Relaxed structures from a DFT study of a Si vacancy near the interface of Si4O5N2 on Si(001)

They can include metastable forms and reference structures, such as a clean host or a free molecule. Learned potentials proposed many of the starting structures, and made any amorphous part.

A periodic cell (H6N22O54Si153, charge +1, net moment 1 μB), relaxed in r2SCAN:
235
Lattice="11.5491 0 0 0 11.5491 0 -0.5436 -0.5228 28.8671" pbc="T T T"
O 10.902 7.485 0.204
O 0.557 11.276 0.197
O 3.41 11.277 0.318
O 5.128 6.061 0.529
Si 10.537 -0.009 0.61
Si 4.582 7.585 0.621
Si 2.183 3.55 0.671
Si 5.042 11.278 0.653
Si 5.175 3.301 0.784
Si 2.29 7.607 1.009
Si 9.472 7.688 1.095
Si 1.964 11.329 1.103
O 5.6 8.083 1.794
Si 5.447 5.257 1.973
Si 1.825 5.527 1.989
Si 9.394 5.573 1.962
Si 5.491 1.501 2.131
Si 9.58 9.777 2.061
Si 1.843 1.794 2.217
Si 5.585 9.662 2.292
Si 1.852 9.422 2.389
Si 11.224 1.615 3.101
Si 11.378 5.483 3.278
Si 7.42 5.577 3.268
Si 7.454 1.747 3.426
Si 7.624 9.681 3.438
Si 3.659 5.558 3.484
Si 11.38 9.42 3.536
Si 3.688 1.714 3.624
Si 3.729 9.547 3.737
Si 11.274 3.535 4.61
Si 7.532 7.565 4.642
Si 7.457 3.7 4.733
Si 11.336 7.404 4.739
Si 11.363 11.426 4.748
Si 7.545 -0.069 4.889
Si 3.672 3.677 4.888
Si 3.707 7.492 4.86
Si 3.65 11.432 5.042
Si 1.647 3.619 6.1
Si 9.415 3.663 6.088
Si 1.715 7.482 6.134
Si 5.659 7.519 6.148
Si 9.415 7.489 6.1
Si 5.602 3.689 6.213
Si 1.661 11.414 6.226
Si 9.486 11.419 6.183
Si 5.627 11.4 6.267
Si 9.448 1.778 7.542
Si 1.699 5.561 7.5
Si 9.427 5.582 7.496
Si 1.687 9.433 7.489
Si 5.61 9.432 7.546
Si 9.443 9.442 7.481
Si 1.702 1.77 7.563
Si 5.616 1.771 7.587
Si 5.629 5.618 7.554
Si 3.624 9.45 8.842
Si 3.655 1.747 8.893
Si 7.535 1.742 8.925
Si 11.356 1.762 8.933
Si 3.653 5.596 8.875
Si 7.538 5.594 8.919
Si 11.345 5.598 8.899
Si 7.538 9.455 8.891
Si 11.351 9.453 8.881
Si 3.668 3.658 10.247
Si 3.628 7.556 10.231
Si 3.643 11.355 10.245
Si -0.183 -0.185 10.286
Si 7.519 -0.186 10.296
Si -0.181 3.671 10.281
Si 7.52 3.658 10.265
Si 7.533 7.546 10.258
Si -0.18 7.555 10.252
Si 5.553 -0.186 11.633
Si 1.76 3.636 11.631
Si 9.433 3.622 11.611
Si 5.589 3.662 11.611
Si 1.732 7.532 11.649
Si 5.569 7.621 11.576
Si 9.458 7.578 11.616
Si 1.755 -0.196 11.667
Si 9.449 -0.179 11.665
Si 9.475 5.591 12.839
Si 5.53 5.668 12.836
Si 5.556 1.731 12.999
Si 9.437 1.734 13.047
Si 1.746 5.563 12.963
Si 1.742 1.728 13.052
Si 1.793 9.44 13.069
Si 5.604 9.492 13.083
Si 9.443 9.47 13.063
Si 7.507 5.75 14.038
Si -0.222 5.42 14.252
Si 3.69 5.645 14.304
Si -0.191 1.685 14.436
Si 7.471 1.7 14.374
Si 3.674 1.784 14.432
Si -0.161 9.399 14.398
Si 3.709 9.433 14.514
Si 7.546 9.595 14.501
Si 7.325 3.835 15.287
Si -0.132 7.344 15.537
Si 7.523 7.522 15.592
Si 3.611 3.78 15.748
Si -0.187 -0.257 15.815
Si 3.741 -0.132 15.817
Si -0.269 3.59 15.833
Si 3.733 7.448 15.866
Si 7.614 -0.044 16.053
Si 9.063 3.834 16.755
Si 5.622 4.423 16.807
Si 9.479 7.056 16.785
Si 1.687 6.852 16.927
Si 1.752 0.159 17.022
H 1.738 1.659 17.031
Si 5.775 6.778 16.959
Si 1.698 4.348 17.064
Si 5.581 -0.076 17.327
N 9.277 5.401 17.433
Si 9.675 -0.064 17.485
O 8.303 2.729 17.784
O 1.392 7.797 18.247
O 5.369 10.087 18.25
N 5.651 1.317 18.44
O 6.043 3.929 18.354
N 9.752 7.61 18.428
O 6.269 6.962 18.525
O 9.455 10.212 18.473
O 10.234 1.083 18.555
Si 6.902 2.573 18.613
O 1.961 3.707 18.563
Si 9.678 5.986 18.968
Si 1.846 -0.072 19.357
Si 9.376 8.915 19.433
O 11.099 5.423 19.51
N 3.559 -0.127 19.64
O 3.422 8.641 19.612
Si 4.434 9.917 19.594
Si 1.811 8.347 19.7
Si 4.537 1.302 19.797
Si 7.116 7.053 19.905
N 1.041 1.469 19.959
Si 1.911 3.026 20.037
N 7.793 8.646 20.049
N 1.179 9.966 20.033
Si 10.865 1.296 20.053
O 7.406 2.296 20.121
N 8.463 5.915 20.155
N 3.478 2.514 20.57
O 1.337 7.088 20.708
O 10.368 9.002 20.77
O 7.564 -0.319 20.85
O 10.136 2.478 20.907
Si 0.43 5.687 20.852
O 5.418 9.687 20.866
O 10.622 -0.025 20.951
O 1.309 4.278 20.998
H 6.137 6.827 20.971
Si 7.026 9.726 21.113
Si -0.092 10.161 21.173
Si 7.043 1.171 21.253
N 5.362 1.146 21.355
Si 9.002 5.632 21.749
H 2.884 0.529 22.101
Si 3.872 1.611 22.071
N 10.727 5.87 22.081
Si 9.243 2.662 22.269
O 8.619 4.15 22.261
O 7.987 1.646 22.48
O 8.126 6.661 22.649
O 7.374 9.26 22.655
O 0.595 10.291 22.654
O 5.694 7.46 23.434
Si 7.288 7.815 23.382
O 3.948 2.052 23.644
O 10.168 2.478 23.573
H 1.241 4.874 23.766
Si 10.918 6.252 23.75
O 10.707 7.854 24.028
Si 1.044 10.864 24.122
N 0.84 5.603 24.344
O 2.545 -0.093 24.378
O 3.251 8.172 24.374
O 0.066 0.528 24.505
H 7.071 4.392 24.451
O 9.683 5.608 24.646
Si 4.736 7.615 24.722
Si 3.589 1.046 24.907
Si 10.604 1.702 24.908
N 7.887 7.764 25.022
N 0.869 9.496 25.148
N 7.084 4.995 25.264
Si 10.871 8.815 25.333
O 4.938 0.31 25.434
O 4.57 6.143 25.421
Si 8.367 6.091 25.442
Si 2.211 8.561 25.579
O 9.828 10.014 25.598
O 9.37 1.046 25.737
O -0.2 2.812 25.825
N 5.441 8.732 25.84
Si 1.334 5.638 25.989
Si 7.125 8.953 26.049
O 3.011 1.965 26.112
N 7.361 10.676 26.087
Si 5.674 5.247 26.211
O 1.816 7.151 26.289
Si 8.982 -0.385 26.394
O 2.403 4.493 26.38
O 10.741 7.865 26.64
Si 5.975 0.011 26.662
O 2.989 9.471 26.654
N 5.002 3.766 26.752
Si 3.34 3.313 26.982
N 0 5.295 27.058
O 6.516 1.425 27.25
Si -0.32 3.6 27.22
N 8.815 5.98 27.224
Si 4.484 9.21 27.179
O 6.262 6.215 27.415
Si 10.489 6.552 27.512
O 7.585 8.504 27.555
Si 6.005 2.851 27.843
O 9.738 3.425 27.805
N 5.169 10.62 27.895
O 9.269 -0.312 28.019
Si 7.528 6.98 28.084
O 7.271 3.779 28.189
O 4.394 7.985 28.217
O 0.598 2.857 28.297
Si 8.685 4.429 28.454
H 1.202 7.344 28.532
N 3.15 2.981 28.69

A periodic cell (H6N22O54Si153, charge -1, net moment 1 μB), relaxed in r2SCAN:
235
Lattice="11.5491 0 0 0 11.5491 0 -0.5436 -0.5228 28.8671" pbc="T T T"
O 0.633 11.261 0.073
O 10.884 7.501 0.209
O 3.437 11.317 0.336
Si 10.608 0.156 0.457
O 5.122 6.06 0.543
Si 2.175 3.519 0.699
Si 4.569 7.582 0.652
Si 5.065 11.315 0.691
Si 5.182 3.255 0.827
Si 2.277 7.606 1.042
Si 9.467 7.712 1.146
Si 1.958 11.351 1.07
O 5.598 8.09 1.806
Si 5.455 5.241 1.979
Si 1.819 5.515 2.009
Si 9.396 5.578 2.006
Si 9.557 9.856 1.995
Si 5.585 1.496 2.212
Si 1.783 1.788 2.253
Si 5.602 9.672 2.309
Si 1.832 9.453 2.383
Si 7.78 1.748 3.205
Si 11.142 1.713 3.16
Si 11.387 5.485 3.325
Si 7.417 5.55 3.306
Si 7.651 9.687 3.443
Si 3.664 5.548 3.494
Si 11.34 9.468 3.51
Si 3.692 1.713 3.578
Si 3.718 9.564 3.727
Si 7.523 7.574 4.641
Si 11.36 -0.075 4.744
Si 7.475 3.599 4.685
Si 11.322 3.551 4.689
Si 11.338 7.45 4.729
Si 7.551 0.015 4.81
Si 3.685 3.659 4.89
Si 3.708 7.503 4.852
Si 3.648 11.454 5.035
Si 1.679 3.659 6.136
Si 9.411 3.678 6.088
Si 1.717 7.5 6.131
Si 5.66 7.522 6.147
Si 9.414 7.501 6.095
Si 5.64 3.685 6.183
Si 1.657 11.42 6.217
Si 5.657 11.413 6.219
Si 9.466 11.433 6.154
Si 9.452 1.784 7.529
Si 1.726 5.589 7.519
Si 5.631 5.611 7.538
Si 9.427 5.592 7.492
Si 1.7 9.45 7.488
Si 5.615 9.454 7.522
Si 9.442 9.463 7.465
Si 1.712 1.777 7.561
Si 5.62 1.77 7.567
Si 3.639 9.457 8.837
Si 7.537 1.748 8.913
Si 3.667 1.752 8.884
Si 11.36 1.767 8.924
Si 3.674 5.614 8.885
Si 7.537 5.606 8.912
Si 11.351 5.61 8.893
Si 7.539 9.464 8.878
Si 11.353 9.462 8.868
Si 3.675 3.663 10.242
Si -0.175 7.565 10.245
Si 3.646 7.57 10.235
Si 3.653 11.362 10.24
Si -0.177 -0.179 10.278
Si 7.523 -0.178 10.287
Si -0.175 3.677 10.272
Si 7.523 3.665 10.254
Si 7.532 7.558 10.252
Si 5.56 -0.181 11.63
Si 1.766 3.64 11.624
Si 9.437 3.628 11.602
Si 5.595 3.668 11.607
Si 1.74 7.538 11.641
Si 5.579 7.633 11.582
Si 9.461 7.584 11.608
Si 1.762 -0.191 11.66
Si 9.454 -0.175 11.658
Si 9.479 5.596 12.833
Si 5.538 5.674 12.835
Si 1.746 1.731 13.046
Si 5.561 1.737 12.996
Si 9.441 1.738 13.04
Si 1.751 5.568 12.956
Si 1.8 9.444 13.064
Si 5.613 9.501 13.085
Si 9.448 9.474 13.058
Si 7.514 5.751 14.039
Si -0.217 5.423 14.248
Si 3.695 5.649 14.301
Si -0.187 1.687 14.432
Si 7.476 1.703 14.372
Si 3.678 1.787 14.428
Si -0.154 9.399 14.391
Si 3.714 9.436 14.512
Si 7.553 9.598 14.501
Si 7.332 3.836 15.289
Si -0.127 7.346 15.536
Si 7.529 7.524 15.593
Si 3.616 3.783 15.745
Si -0.185 -0.26 15.808
Si 3.743 -0.129 15.815
Si -0.265 3.592 15.831
Si 3.737 7.451 15.866
Si 7.617 -0.043 16.052
Si 9.069 3.836 16.757
Si 5.626 4.421 16.806
Si 9.485 7.06 16.785
Si 1.691 6.852 16.927
Si 1.753 0.155 17.021
H 1.738 1.654 17.044
Si 5.78 6.777 16.956
Si 1.704 4.347 17.062
Si 5.582 -0.078 17.326
N 9.282 5.404 17.436
Si 9.677 -0.069 17.474
O 8.309 2.735 17.795
O 1.392 7.793 18.253
O 5.368 10.085 18.252
N 5.653 1.313 18.445
O 6.043 3.925 18.358
N 9.758 7.613 18.433
O 10.245 1.08 18.54
O 6.273 6.959 18.525
O 9.454 10.214 18.476
Si 6.904 2.57 18.616
O 1.973 3.704 18.564
Si 9.684 5.988 18.969
Si 1.849 -0.078 19.356
Si 9.376 8.918 19.436
O 11.105 5.424 19.51
N 3.562 -0.131 19.645
O 3.419 8.639 19.616
Si 4.434 9.913 19.595
Si 1.807 8.342 19.706
Si 4.542 1.296 19.805
Si 7.12 7.049 19.905
Si 10.87 1.299 20.037
N 1.047 1.467 19.955
Si 1.918 3.021 20.037
N 1.179 9.964 20.041
O 7.407 2.285 20.123
N 7.794 8.644 20.05
N 8.467 5.913 20.153
N 3.483 2.507 20.577
O 1.333 7.083 20.715
O 10.366 9.011 20.775
O 7.562 -0.332 20.862
O 10.62 -0.018 20.94
O 10.134 2.489 20.872
Si 0.427 5.677 20.86
O 5.417 9.679 20.865
O 1.313 4.271 20.996
H 6.137 6.822 20.967
Si 7.024 9.713 21.125
Si -0.094 10.169 21.181
Si 7.051 1.162 21.26
N 5.368 1.143 21.364
Si 8.996 5.628 21.752
H 2.893 0.514 22.1
Si 3.875 1.602 22.083
N 10.724 5.836 22.084
Si 9.258 2.666 22.248
O 8.602 4.14 22.242
O 8.014 1.637 22.472
O 8.11 6.658 22.635
O 7.359 9.239 22.66
O 0.587 10.313 22.658
O 5.675 7.447 23.446
Si 7.271 7.795 23.399
O 10.224 2.5 23.52
O 3.941 2.048 23.649
H 1.175 4.745 23.833
Si 10.918 6.2 23.764
O 10.753 7.804 24.005
Si 1.041 10.873 24.139
O 2.55 -0.096 24.38
N 0.835 5.542 24.357
O 3.238 8.155 24.384
O 0.093 0.562 24.514
H 7.065 4.357 24.482
O 9.655 5.587 24.635
Si 4.721 7.593 24.746
Si 3.584 1.048 24.928
Si 10.592 1.717 24.88
N 7.87 7.741 25.028
N 0.86 9.495 25.144
N 7.07 4.978 25.279
Si 10.862 8.797 25.292
O 4.932 0.315 25.443
O 4.559 6.114 25.428
O 9.793 9.995 25.372
Si 8.354 6.071 25.473
O 9.307 1.026 25.581
Si 2.2 8.561 25.589
O -0.271 2.824 25.837
N 5.416 8.707 25.859
Si 1.319 5.622 26.012
N 7.337 10.647 26.034
O 2.991 1.975 26.114
Si 7.1 8.927 26.062
Si 8.978 -0.425 26.244
Si 5.663 5.226 26.239
O 1.78 7.148 26.272
O 2.396 4.492 26.419
O 10.694 7.883 26.619
Si 5.979 -0.003 26.67
O 2.978 9.469 26.661
N 4.993 3.746 26.777
Si 3.331 3.304 27.026
N -0.027 5.305 27.062
O 6.523 1.415 27.244
Si -0.339 3.608 27.247
N 8.804 5.986 27.232
Si 4.47 9.206 27.21
O 6.252 6.211 27.419
Si 10.463 6.573 27.522
O 7.564 8.489 27.562
O 9.386 -0.418 27.802
Si 6.004 2.829 27.875
O 9.737 3.426 27.862
N 5.175 10.614 27.903
Si 7.519 6.967 28.117
O 7.269 3.774 28.185
O 4.363 7.971 28.229
O 0.63 2.87 28.273
Si 8.675 4.41 28.534
H 1.205 7.313 28.55
N 3.154 2.951 28.721

A periodic cell (H6N22O54Si153, charge +2), relaxed in r2SCAN:
235
Lattice="11.5491 0 0 0 11.5491 0 -0.5436 -0.5228 28.8671" pbc="T T T"
O 10.853 7.569 0.171
O 3.42 11.402 0.314
O 5.121 6.062 0.542
Si 4.566 7.581 0.631
Si 2.151 3.57 0.68
Si 5.053 11.309 0.659
Si 5.171 3.284 0.807
O 9.781 10.694 0.779
Si 1.906 11.373 0.948
Si 2.264 7.599 0.989
Si 9.433 7.586 1.117
O 5.547 8.091 1.828
Si 5.444 5.253 1.983
Si 1.822 5.537 2.015
Si 9.423 5.482 1.98
Si 9.489 9.656 2.124
Si 5.552 1.503 2.17
Si 1.67 1.79 2.172
Si 1.773 9.475 2.277
Si 5.521 9.679 2.298
Si 11.394 5.527 3.329
Si 7.425 5.576 3.275
Si 7.618 1.767 3.429
Si 11.2 1.785 3.469
Si 3.658 5.576 3.497
Si 11.357 9.501 3.529
Si 7.545 9.701 3.469
Si 3.62 1.714 3.576
Si 3.632 9.594 3.689
Si 11.324 7.475 4.75
Si 7.514 7.574 4.652
Si 7.481 3.708 4.753
Si 11.322 3.687 4.812
Si 3.67 7.536 4.84
Si 7.542 -0.038 4.91
Si 3.652 3.676 4.875
Si 11.338 11.443 4.852
Si 3.608 -0.09 5.029
Si 5.627 7.547 6.138
Si 9.399 7.524 6.115
Si 1.705 3.682 6.21
Si 5.593 3.689 6.204
Si 9.396 3.723 6.178
Si 1.705 7.52 6.153
Si 1.666 11.434 6.287
Si 5.597 11.43 6.258
Si 9.45 11.422 6.252
Si 5.606 5.635 7.542
Si 9.425 9.449 7.53
Si 1.686 9.45 7.533
Si 5.598 9.456 7.544
Si 1.699 1.794 7.616
Si 5.598 1.786 7.598
Si 9.436 1.802 7.584
Si 1.713 5.625 7.563
Si 9.409 5.639 7.55
Si 3.655 1.763 8.931
Si 7.514 1.759 8.949
Si 3.666 5.63 8.915
Si 7.504 5.627 8.937
Si 11.339 5.629 8.937
Si 3.629 9.465 8.87
Si 7.513 9.47 8.915
Si 11.342 9.466 8.915
Si 11.345 1.779 8.973
Si -0.19 -0.172 10.317
Si 3.643 -0.182 10.273
Si 7.506 -0.171 10.319
Si -0.189 3.693 10.31
Si 3.663 3.68 10.274
Si 7.502 3.682 10.278
Si -0.185 7.574 10.291
Si 3.637 7.58 10.271
Si 7.507 7.566 10.288
Si 9.417 3.635 11.627
Si 5.582 3.677 11.638
Si 5.565 7.642 11.622
Si 9.443 7.59 11.637
Si 1.752 -0.187 11.691
Si 5.548 -0.176 11.662
Si 9.438 -0.17 11.687
Si 1.755 3.648 11.656
Si 1.732 7.542 11.677
Si 9.463 5.601 12.859
Si 5.524 5.679 12.866
Si 5.551 1.742 13.02
Si 1.742 5.572 12.987
Si 1.738 1.735 13.072
Si 9.427 1.744 13.063
Si 1.793 9.448 13.093
Si 5.601 9.507 13.119
Si 9.434 9.477 13.084
Si 7.501 5.755 14.066
Si -0.23 5.421 14.267
Si 3.685 5.649 14.329
Si 7.466 1.702 14.394
Si -0.165 9.399 14.411
Si -0.197 1.686 14.45
Si 3.67 1.786 14.452
Si 3.704 9.437 14.541
Si 7.543 9.6 14.527
Si 7.317 3.834 15.307
Si -0.136 7.345 15.549
Si 7.516 7.527 15.617
Si -0.191 -0.261 15.826
Si 3.74 -0.129 15.837
Si -0.274 3.588 15.847
Si 3.609 3.78 15.765
Si 3.728 7.449 15.889
Si 7.614 -0.045 16.072
Si 9.059 3.828 16.768
Si 5.617 4.417 16.83
Si 9.477 7.057 16.797
Si 1.681 6.844 16.939
Si 1.749 0.155 17.033
Si 5.768 6.772 16.979
H 1.728 1.653 17.052
Si 1.696 4.341 17.074
Si 5.582 -0.088 17.344
N 9.273 5.399 17.436
Si 9.673 -0.077 17.496
O 8.305 2.727 17.807
O 1.383 7.784 18.261
O 5.37 10.073 18.264
O 6.04 3.917 18.376
N 9.76 7.6 18.444
N 5.657 1.303 18.46
O 6.26 6.951 18.546
O 9.453 10.202 18.49
O 10.239 1.07 18.562
Si 6.904 2.564 18.634
O 1.968 3.69 18.569
Si 9.686 5.973 18.97
Si 1.851 -0.09 19.365
Si 9.379 8.903 19.448
O 11.11 5.4 19.496
O 3.421 8.621 19.625
Si 4.434 9.895 19.606
N 3.562 -0.147 19.658
Si 1.809 8.327 19.712
Si 4.543 1.28 19.813
Si 7.12 7.031 19.915
N 1.049 1.452 19.968
Si 1.922 3.004 20.039
N 1.181 9.95 20.044
Si 10.873 1.284 20.055
O 7.407 2.279 20.143
N 7.799 8.623 20.066
N 8.468 5.891 20.156
N 3.489 2.497 20.582
O 1.331 7.065 20.719
Si 0.439 5.652 20.84
O 10.367 8.995 20.791
O 7.564 -0.344 20.864
O 10.137 2.471 20.9
O 5.419 9.66 20.879
O 10.629 -0.03 20.967
O 1.323 4.253 21.001
H 6.152 6.8 20.992
Si 7.026 9.702 21.122
Si -0.089 10.153 21.177
Si 7.044 1.145 21.266
N 5.364 1.12 21.377
Si 9 5.59 21.743
H 2.871 0.533 22.123
Si 3.876 1.599 22.083
N 10.73 5.78 22.069
Si 9.24 2.639 22.256
O 8.595 4.117 22.272
O 8.002 1.609 22.493
O 8.148 6.628 22.662
O 7.373 9.232 22.67
O 0.605 10.284 22.663
O 5.704 7.42 23.444
Si 7.296 7.78 23.377
O 10.189 2.463 23.553
O 3.965 2.037 23.662
Si 10.946 6.121 23.732
H 1.304 4.77 23.777
O 10.806 7.73 23.983
Si 1.089 10.855 24.114
N 0.861 5.483 24.343
O 2.6 -0.138 24.399
H 7.059 4.351 24.447
O 3.265 8.158 24.381
O 0.146 0.547 24.515
O 9.692 5.548 24.652
Si 4.743 7.583 24.724
Si 3.624 1.027 24.921
Si 10.664 1.71 24.876
N 7.894 7.718 25.025
N 0.885 9.484 25.143
Si 10.91 8.749 25.218
O 9.816 9.95 25.223
N 7.078 4.949 25.263
O 4.993 0.312 25.45
Si 8.368 6.039 25.432
O 4.562 6.112 25.424
Si 2.225 8.548 25.58
O 9.432 1 25.709
O -0.186 2.824 25.812
N 5.448 8.706 25.848
Si 1.338 5.606 25.985
O 3.024 1.932 26.132
Si 7.129 8.886 26.061
N 7.411 10.627 26.111
Si 9.059 11.046 26.139
Si 5.665 5.206 26.207
O 1.784 7.136 26.256
O 2.397 4.474 26.434
O 10.669 7.939 26.622
Si 6.013 0 26.684
O 2.994 9.441 26.677
N 4.999 3.73 26.769
Si 3.336 3.279 27.011
N -0.028 5.324 27.037
Si -0.334 3.624 27.198
N 8.808 5.957 27.218
Si 4.498 9.194 27.191
O 6.566 1.404 27.287
O 6.246 6.184 27.406
Si 10.461 6.588 27.487
O 7.593 8.458 27.572
O 9.717 3.391 27.751
Si 6.008 2.829 27.866
N 5.193 10.606 27.9
Si 7.512 6.923 28.088
O 7.262 3.774 28.22
O 4.413 7.974 28.232
O 0.589 2.907 28.283
Si 10.1 10.635 28.392
Si 8.697 4.39 28.461
H 1.185 7.281 28.498
O 0.124 10.804 28.617
N 3.135 2.95 28.723

A periodic cell (H6N22O54Si153, charge +1, net moment 1 μB), relaxed in r2SCAN:
235
Lattice="11.5491 0 0 0 11.5491 0 -0.5436 -0.5228 28.8671" pbc="T T T"
O 0.521 11.292 0.057
O 10.916 7.452 0.226
O 3.388 11.27 0.272
Si 10.47 0.025 0.411
O 5.127 6.066 0.524
Si 4.577 7.589 0.609
Si 5.011 11.277 0.649
Si 2.198 3.562 0.657
Si 5.178 3.315 0.784
Si 2.28 7.61 0.985
Si 1.908 11.326 0.999
Si 9.476 7.667 1.108
O 10.445 1.224 1.606
O 5.569 8.086 1.805
Si 5.44 5.268 1.973
Si 1.817 5.533 1.975
Si 9.389 5.558 1.962
Si 9.55 9.796 1.961
Si 5.467 1.502 2.119
Si 1.889 1.777 2.159
Si 1.808 9.443 2.333
Si 5.553 9.669 2.291
Si 11.302 1.592 3.05
Si 11.37 5.488 3.268
Si 7.409 5.58 3.266
Si 7.396 1.754 3.439
Si 7.617 9.684 3.394
Si 3.643 5.565 3.474
Si 11.33 9.417 3.473
Si 3.68 1.709 3.619
Si 3.677 9.56 3.703
Si 11.223 3.53 4.57
Si 7.512 7.579 4.622
Si 7.416 3.71 4.734
Si 11.31 7.416 4.712
Si 11.315 11.402 4.711
Si 3.675 7.506 4.838
Si 7.516 -0.082 4.869
Si 3.638 3.679 4.873
Si 3.618 11.428 5.031
Si 1.606 3.607 6.07
Si 9.382 3.664 6.074
Si 1.685 7.489 6.114
Si 5.632 7.528 6.124
Si 9.393 7.495 6.081
Si 5.563 3.693 6.208
Si 1.62 11.416 6.197
Si 9.454 11.419 6.166
Si 5.599 11.394 6.251
Si 1.67 1.766 7.544
Si 9.424 1.778 7.526
Si 1.664 5.557 7.473
Si 5.596 5.628 7.538
Si 9.401 5.587 7.479
Si 1.658 9.437 7.471
Si 5.585 9.431 7.535
Si 9.421 9.444 7.468
Si 5.589 1.767 7.572
Si 3.597 9.452 8.828
Si 3.626 1.744 8.877
Si 7.51 1.742 8.912
Si 11.33 1.762 8.922
Si 3.619 5.597 8.856
Si 7.509 5.597 8.902
Si 11.319 5.6 8.884
Si 7.516 9.456 8.879
Si 11.327 9.455 8.87
Si 3.644 3.658 10.231
Si 7.51 7.547 10.248
Si 3.599 7.556 10.218
Si 11.347 7.555 10.241
Si 3.621 11.355 10.236
Si 7.499 -0.186 10.286
Si 11.345 -0.184 10.278
Si 7.498 3.66 10.25
Si 11.347 3.672 10.27
Si 5.534 -0.187 11.625
Si 1.74 3.637 11.622
Si 9.412 3.623 11.601
Si 5.567 3.661 11.598
Si 1.708 7.534 11.643
Si 5.545 7.62 11.564
Si 9.438 7.578 11.607
Si 1.735 -0.196 11.661
Si 9.429 -0.18 11.659
Si 9.458 5.592 12.833
Si 5.513 5.668 12.827
Si 1.726 1.728 13.046
Si 5.54 1.731 12.992
Si 9.42 1.735 13.04
Si 1.73 5.564 12.956
Si 1.772 9.441 13.068
Si 5.587 9.49 13.076
Si 9.427 9.469 13.059
Si 7.49 5.751 14.033
Si -0.238 5.422 14.248
Si 3.676 5.644 14.3
Si -0.206 1.686 14.431
Si 7.457 1.699 14.372
Si 3.659 1.782 14.428
Si -0.18 9.402 14.402
Si 3.693 9.43 14.51
Si 7.531 9.591 14.499
Si 7.314 3.836 15.283
Si -0.142 7.343 15.538
Si 7.515 7.518 15.595
Si 3.6 3.779 15.745
Si -0.201 -0.25 15.82
Si 3.73 -0.134 15.814
Si -0.28 3.591 15.828
Si 3.727 7.446 15.865
Si 7.607 -0.047 16.054
Si 9.054 3.833 16.751
Si 5.613 4.422 16.806
Si 9.473 7.05 16.793
Si 1.681 6.85 16.924
Si 1.743 0.158 17.024
H 1.732 1.657 17.036
Si 5.772 6.776 16.968
Si 1.688 4.344 17.064
Si 5.573 -0.08 17.323
N 9.27 5.394 17.441
Si 9.669 -0.062 17.504
O 8.295 2.721 17.773
O 1.394 7.797 18.245
O 5.368 10.085 18.25
N 5.643 1.315 18.433
O 6.038 3.925 18.351
N 9.751 7.6 18.436
O 6.277 6.955 18.533
O 9.465 10.202 18.48
O 10.216 1.081 18.588
Si 6.896 2.568 18.607
O 1.949 3.699 18.563
Si 9.677 5.976 18.977
Si 1.842 -0.077 19.36
Si 9.385 8.907 19.444
O 11.1 5.415 19.518
N 3.556 -0.133 19.639
O 3.429 8.636 19.613
Si 4.438 9.914 19.598
Si 1.817 8.342 19.698
Si 4.531 1.298 19.791
Si 7.122 7.045 19.916
N 1.036 1.463 19.969
Si 1.907 3.02 20.04
N 1.183 9.959 20.037
Si 10.861 1.285 20.084
O 7.405 2.294 20.114
N 7.801 8.64 20.059
N 8.468 5.904 20.171
N 3.477 2.511 20.569
O 1.347 7.082 20.706
O 7.569 -0.318 20.845
O 10.38 8.989 20.78
Si 0.436 5.685 20.855
O 5.427 9.684 20.867
O 10.628 -0.043 20.973
O 10.141 2.455 20.965
O 1.312 4.274 21.002
H 6.143 6.822 20.982
Si 7.036 9.727 21.117
Si 7.037 1.17 21.244
Si -0.079 10.147 21.187
N 5.358 1.136 21.344
Si 9.019 5.629 21.765
H 2.874 0.537 22.106
Si 3.877 1.606 22.071
N 10.743 5.881 22.089
Si 9.232 2.643 22.317
O 8.646 4.149 22.297
O 7.953 1.652 22.487
O 8.153 6.67 22.662
O 7.398 9.273 22.661
O 0.624 10.281 22.662
O 5.734 7.471 23.446
Si 7.326 7.83 23.397
O 3.987 2.031 23.647
O 10.099 2.413 23.652
H 1.259 4.893 23.762
Si 10.938 6.271 23.758
O 10.721 7.871 24.055
Si 1.077 10.854 24.132
N 0.864 5.623 24.343
O 2.582 -0.104 24.389
H 7.102 4.41 24.443
O 3.297 8.185 24.378
O 0.089 0.511 24.519
O 9.713 5.613 24.653
Si 4.782 7.632 24.734
Si 3.638 1.029 24.915
Si 10.629 1.67 24.972
N 7.928 7.778 25.038
N 0.905 9.487 25.159
N 7.113 5.005 25.262
O 4.998 0.305 25.449
O 4.603 6.158 25.428
Si 10.91 8.812 25.376
Si 8.398 6.096 25.451
Si 2.251 8.557 25.582
O 9.877 10.001 25.721
O -0.147 2.821 25.814
N 5.495 8.753 25.849
O 9.48 1.023 25.93
Si 1.363 5.638 25.986
O 3.056 1.95 26.116
Si 7.182 8.964 26.083
Si 5.702 5.249 26.208
N 7.44 10.687 26.207
O 1.868 7.143 26.291
O 2.43 4.482 26.351
Si 9.082 -0.408 26.612
Si 6.018 0.016 26.7
N 5.03 3.767 26.747
O 10.803 7.841 26.667
O 3.028 9.472 26.651
Si 3.368 3.313 26.969
N 0.038 5.286 27.065
Si -0.291 3.596 27.214
N 8.845 5.972 27.228
Si 4.521 9.216 27.184
O 6.544 1.432 27.293
O 6.286 6.21 27.417
Si 10.521 6.534 27.532
O 7.627 8.485 27.583
O 9.761 3.422 27.789
Si 6.022 2.865 27.856
N 5.184 10.627 27.914
Si 7.554 6.956 28.096
O 7.292 3.786 28.195
O 4.424 7.983 28.212
O 0.611 2.839 28.292
Si 8.714 4.421 28.456
H 1.2 7.33 28.503
N 3.164 3 28.677
